Relaxed surfaces of TeMg2O5 (Cmcm)

Miller indices refer to the conventional cell with roughly a = 3.7 Å, b = 9.9 Å, c = 10.1 Å. A slab's termination, or an adsorbate's site, needn't be the most stable one. Unless it was free, the lattice is the bulk crystal's, which may come from another functional.

A (001) slab (8 Mg, 20 O and 4 Te atoms), relaxed in r2SCAN:
32
Lattice="3.8751 0 0 1.9376 5.0819 0 0 0 32.7749" pbc="T T F"
O 1.938 4.091 7.385
Mg 3.875 0.848 7.933
O 1.938 1.432 7.977
Te 1.938 3.099 8.92
O 3.875 2.68 9.073
O 1.938 4.701 9.985
O 1.938 2.161 10.637
Mg 3.875 1.492 10.87
Mg 1.938 3.719 12.033
O 3.875 3.129 12.475
O 3.875 0.531 12.585
Te 3.875 1.843 13.924
O 1.938 2.271 13.929
O 3.875 0.52 15.228
O 3.875 3.091 15.401
Mg 1.938 3.677 15.723
Mg 3.875 1.405 17.052
O 1.938 1.991 17.374
O 1.938 4.561 17.547
O 3.875 2.811 18.846
Te 1.938 3.239 18.851
O 1.938 4.551 20.19
O 1.938 1.953 20.3
Mg 3.875 1.363 20.742
Mg 1.938 3.59 21.904
O 3.875 2.92 22.137
O 3.875 0.381 22.79
O 1.938 2.402 23.702
Te 3.875 1.983 23.855
O 3.875 3.65 24.798
Mg 1.938 4.234 24.842
O 3.875 0.991 25.39
